Relaxed point defects in BeGeAsP (Cc)

Each is one defect in a periodic cell, named by the atoms that it adds and removes. Nearby atoms may have rearranged, and its site needn't be the most stable one. Unless it was free, the lattice is the bulk crystal's, which may come from another functional.

C in place of one As atom (As11Be12CGe12P12, charge +1), loosely relaxed in r2SCAN:
48
Lattice="3.7375 -7.4854 -5.3055 3.7471 -7.4854 5.305 -7.4846 -7.4854 0.0005" pbc="T T T"
P -3.565 -12.305 -4.034
As -0.073 -12.07 -4.005
P 0.117 -8.494 -3.986
As 3.703 -8.32 -4.009
Be 1.875 -8.825 -2.868
Ge 1.947 -4.912 -2.831
Be -1.871 -12.246 -2.677
Ge -1.779 -15.848 -2.644
Ge 1.903 -12.185 -2.617
Ge -1.771 -8.364 -2.616
As -1.934 -10.411 -1.351
As -1.93 -17.866 -1.33
As 1.744 -14.214 -1.338
P -1.826 -13.913 -1.323
P 2.006 -10.243 -1.302
P -1.61 -6.434 -1.321
P -5.438 -11.153 -0.927
C 1.907 -5.577 -0.924
Be 0.342 -6.275 -0.17
Ge -3.864 -13.829 -0.096
Be 0.017 -21.491 -0.042
Ge 0.105 -17.835 -0.031
Be 3.76 -17.718 -0.002
Ge 3.795 -14.08 -0.048
Be -0.074 -13.973 -0.005
Ge 0.071 -10.31 0.008
Be 3.755 -10.201 -0.015
Ge -3.555 -6.609 -0.005
Be -3.678 -10.307 0.074
Ge 0.033 -2.947 0.066
P 3.77 -8.379 1.173
As 0.001 -8.206 1.205
As -0.02 -15.833 1.306
P 0.162 -12.257 1.317
As 3.65 -12.065 1.28
P -3.598 -8.53 1.309
P 0.091 -4.796 1.437
As -3.72 -12.026 1.469
Be -1.923 -15.561 2.286
Be 1.881 -12.253 2.638
Be -1.834 -8.483 2.576
Ge 1.946 -8.368 2.633
Ge -1.697 -12.136 2.705
Be 1.871 -4.733 2.693
As 1.819 -10.406 3.944
As -1.864 -14.177 3.988
P -1.677 -10.181 3.971
P 2.014 -6.463 3.98

C in place of one As atom (As31Be32CGe32P32, charge -1), relaxed in r2SCAN:
128
Lattice="-14.9692 0 0.001 0 -14.9707 0 -7.4749 -7.4854 10.6111" pbc="T T T"
Ge -11.126 -14.076 0.001
Ge -3.646 -14.078 0.02
Be -14.954 -13.968 0.019
Ge -14.885 -10.369 0.038
Be -11.222 -10.22 0.004
Be -3.721 -10.239 0.027
Ge -3.646 -6.592 0.001
Be -14.962 -6.474 0.003
Ge -14.876 -2.825 0.021
Be -11.217 -2.728 0.001
Be -3.708 -2.702 0.032
As -7.527 -15.797 1.313
P -7.322 -12.256 1.339
As -11.278 -12.057 1.322
P -11.077 -8.511 1.34
P -3.585 -8.516 1.341
As -15.021 -8.318 1.318
As -7.531 -8.315 1.317
P -14.823 -4.76 1.34
P -7.33 -4.769 1.334
As -11.278 -4.57 1.316
As -3.79 -4.562 1.316
P -11.068 -1.024 1.341
P -3.527 -15.956 1.403
As -15.048 -15.774 1.369
P -14.85 -12.3 1.392
As -3.731 -12.09 1.377
Ge -5.497 -15.857 2.643
Ge -13 -15.85 2.647
Be -5.581 -12.233 2.649
Be -9.333 -15.957 2.655
Be -13.092 -12.242 2.654
Ge -9.249 -12.131 2.65
Be -16.821 -8.517 2.661
Be -9.341 -8.48 2.654
Ge -13.001 -8.39 2.66
Ge -5.509 -8.392 2.658
Be -13.088 -4.727 2.658
Be -5.599 -4.728 2.656
Ge -16.739 -4.589 2.664
Ge -9.253 -4.64 2.652
Ge -16.745 -12.408 2.845
Be -16.835 -15.59 2.918
P -9.199 -17.683 3.98
P -16.693 -17.604 3.986
C -16.809 -14.067 3.979
As -9.392 -14.141 3.99
P -13.029 -13.948 3.994
P -5.375 -13.946 3.971
As -13.16 -10.409 3.981
As -5.651 -10.408 3.986
P -16.69 -10.289 3.966
P -9.196 -10.202 3.979
As -9.407 -6.658 3.982
As -16.889 -6.645 3.973
P -12.945 -6.454 3.979
P -5.455 -6.456 3.977
As -13.158 -2.903 3.976
As -5.654 -2.905 3.979
Be -18.322 -13.991 5.042
Ge -15.144 -14.07 5.111
Ge -18.595 -17.808 5.319
Ge -11.129 -17.819 5.3
Be -14.97 -17.685 5.309
Be -7.462 -17.704 5.303
Ge -7.323 -14.076 5.297
Be -11.252 -13.958 5.299
Ge -18.586 -10.343 5.315
Ge -11.127 -10.339 5.296
Be -14.977 -10.223 5.308
Be -7.462 -10.22 5.304
Ge -14.868 -6.586 5.31
Ge -7.376 -6.591 5.306
Be -18.692 -6.471 5.307
Be -11.216 -6.475 5.308
As -15.014 -19.529 6.621
As -7.526 -19.54 6.626
P -7.317 -15.998 6.641
P -14.86 -15.935 6.577
As -11.278 -15.796 6.618
As -18.727 -15.739 6.558
P -18.512 -12.294 6.588
P -11.071 -12.257 6.64
As -15.044 -12.084 6.57
As -7.514 -12.061 6.621
P -14.811 -8.513 6.639
P -7.327 -8.513 6.643
As -18.754 -8.311 6.619
As -11.269 -8.317 6.62
P -18.554 -4.768 6.647
P -11.071 -4.768 6.644
Be -20.54 -15.948 7.938
Ge -16.743 -15.875 7.939
Be -13.11 -15.944 7.926
Be -16.817 -12.212 7.944
Ge -20.441 -12.146 7.931
Ge -13.018 -12.138 7.929
Be -16.822 -19.703 7.963
Be -9.338 -19.708 7.965
Ge -20.473 -19.616 7.968
Ge -12.995 -19.612 7.963
Ge -9.248 -15.873 7.955
Be -9.334 -12.224 7.957
Be -20.56 -8.481 7.96
Be -13.08 -8.479 7.96
Ge -16.733 -8.383 7.957
Ge -9.25 -8.38 7.965
P -16.679 -21.426 9.285
P -9.196 -21.427 9.295
As -16.893 -17.881 9.286
As -9.403 -17.889 9.293
P -20.432 -17.687 9.294
P -12.937 -17.677 9.282
As -20.627 -14.143 9.285
As -13.149 -14.142 9.279
P -16.679 -13.943 9.273
P -9.197 -13.945 9.285
As -16.889 -10.401 9.284
As -9.4 -10.401 9.288
P -20.42 -10.206 9.281
P -12.931 -10.205 9.282
As -20.633 -6.665 9.29
As -13.14 -6.66 9.288
Be -14.948 -21.444 10.61
Ge -14.861 -17.823 10.608
Ge -18.596 -14.078 10.607
Be -14.955 -13.962 10.607
Ge -14.857 -10.332 10.605
